Relaxed surfaces of IrPt15Ti16Ge16 (I-43m)

Miller indices refer to the conventional cell with roughly a = 11.9 Å. A slab's termination, or an adsorbate's site, needn't be the most stable one. Unless it was free, the lattice is the bulk crystal's, which may come from another functional.

A (211) slab (48 Ge, 3 Ir, 45 Pt and 48 Ti atoms), relaxed in r2SCAN with the first 72 atoms held:
144
Lattice="10.2997 0 0 0 16.8193 0 0 0 30.4618" pbc="T T F"
Ti 2.584 2.08 12.205
Ge 7.721 2.099 12.194
Pt 10.294 2.099 12.194
Pt 0.004 6.302 12.192
Ti 2.574 6.306 12.191
Ge 7.728 6.31 12.189
Pt 0.004 10.518 12.192
Ti 2.574 10.514 12.191
Ge 7.728 10.509 12.189
Ti 2.584 14.739 12.205
Ge 7.721 14.72 12.194
Pt 10.294 14.72 12.194
Ge 0.886 0 13.406
Ir 3.433 0 13.406
Ti 5.981 0 13.406
Ge 0.861 4.2 13.405
Pt 3.437 4.207 13.411
Ti 6.007 4.204 13.409
Ge 0.856 8.41 13.401
Pt 3.433 8.41 13.406
Ti 6.011 8.41 13.407
Ge 0.861 12.619 13.405
Pt 3.437 12.612 13.411
Ti 6.007 12.615 13.409
Ge 4.282 2.08 14.607
Pt 6.865 2.108 14.623
Ti 9.442 2.1 14.619
Ge 4.295 6.309 14.625
Pt 6.87 6.311 14.616
Ti 9.44 6.31 14.62
Ge 4.295 10.511 14.625
Pt 6.87 10.509 14.616
Ti 9.44 10.51 14.62
Ge 4.282 14.739 14.607
Pt 6.865 14.711 14.623
Ti 9.442 14.719 14.619
Ti 2.584 0 15.808
Ge 7.721 0 15.83
Pt 10.294 0 15.83
Pt 0 4.205 15.834
Ti 2.578 4.204 15.833
Ge 7.723 4.209 15.837
Ti 2.575 8.41 15.837
Pt 10.298 8.41 15.828
Pt 0 12.615 15.834
Ti 2.578 12.615 15.833
Ge 7.723 12.61 15.837
Ge 7.716 8.41 15.86
Ge 0.861 2.099 17.044
Pt 3.437 2.108 17.047
Ti 6.007 2.104 17.046
Ge 0.854 6.31 17.05
Pt 3.428 6.311 17.05
Ge 0.854 10.509 17.05
Pt 3.428 10.509 17.05
Ge 0.861 14.72 17.044
Pt 3.437 14.711 17.047
Ti 6.007 14.715 17.046
Ti 6.017 6.329 17.061
Ti 6.017 10.49 17.061
Ge 4.29 0 18.257
Pt 6.866 0 18.262
Ti 9.444 0 18.263
Ge 4.295 4.209 18.261
Pt 6.87 4.203 18.267
Ti 9.44 4.206 18.264
Ge 4.319 8.41 18.262
Ir 6.866 8.41 18.262
Ti 9.414 8.41 18.262
Ge 4.295 12.61 18.261
Pt 6.87 12.617 18.267
Ti 9.44 12.614 18.264
Ti 8.921 6.309 7.94
Ti 8.921 10.511 7.94
Ge 7.517 8.41 8.526
Ge 7.588 4.189 8.572
Ge 7.588 12.631 8.572
Pt 0.087 0 8.723
Ti 2.571 4.179 8.702
Pt 10.268 4.251 8.681
Ti 2.462 8.41 8.684
Ir 10.178 8.41 8.684
Ti 2.571 12.64 8.702
Pt 10.268 12.569 8.681
Ti 2.58 0 8.846
Pt 3.504 2.119 9.749
Ge 0.862 2.158 9.737
Ge 0.876 6.335 9.72
Pt 3.447 6.3 9.717
Ti 6.049 6.307 9.681
Ge 0.876 10.484 9.72
Pt 3.447 10.52 9.717
Ti 6.049 10.513 9.681
Ge 0.862 14.662 9.737
Pt 3.504 14.7 9.749
Ti 6.053 2.145 9.753
Ti 6.053 14.674 9.753
Pt 6.906 0 10.915
Ge 4.278 8.41 10.929
Ge 4.351 0 10.999
Ti 9.432 0 11.021
Ge 4.299 4.227 10.971
Pt 6.841 4.213 11.039
Ti 9.415 4.199 11.01
Pt 6.826 8.41 11.013
Ti 9.409 8.41 11.004
Ge 4.299 12.592 10.971
Pt 6.841 12.606 11.039
Ti 9.415 12.62 11.01
Pt 0.064 2.11 19.449
Ge 7.828 2.1 19.448
Ge 7.742 6.308 19.422
Ge 7.742 10.512 19.422
Pt 0.064 14.71 19.449
Ge 7.828 14.72 19.448
Ti 2.62 2.103 19.522
Pt 0.016 6.308 19.485
Ti 2.581 6.329 19.504
Pt 0.016 10.511 19.485
Ti 2.581 10.49 19.504
Ti 2.62 14.716 19.522
Ge 1.005 0 20.401
Ge 0.976 4.186 20.472
Ge 0.976 12.633 20.472
Pt 3.509 0 20.676
Ti 6.041 0 20.674
Pt 3.478 4.204 20.663
Ti 6.038 4.193 20.701
Ge 0.974 8.41 20.671
Pt 3.51 8.41 20.688
Ti 6.064 8.41 20.685
Pt 3.478 12.616 20.663
Ti 6.038 12.626 20.701
Pt 6.833 2.089 21.736
Ge 4.421 6.286 21.659
Ge 4.421 10.533 21.659
Pt 6.833 14.73 21.736
Ge 4.356 2.105 21.808
Pt 6.915 6.337 21.802
Ti 9.458 6.876 21.793
Ti 9.458 9.944 21.793
Pt 6.915 10.482 21.802
Ge 4.356 14.714 21.808
Ge 7.818 8.41 22.957
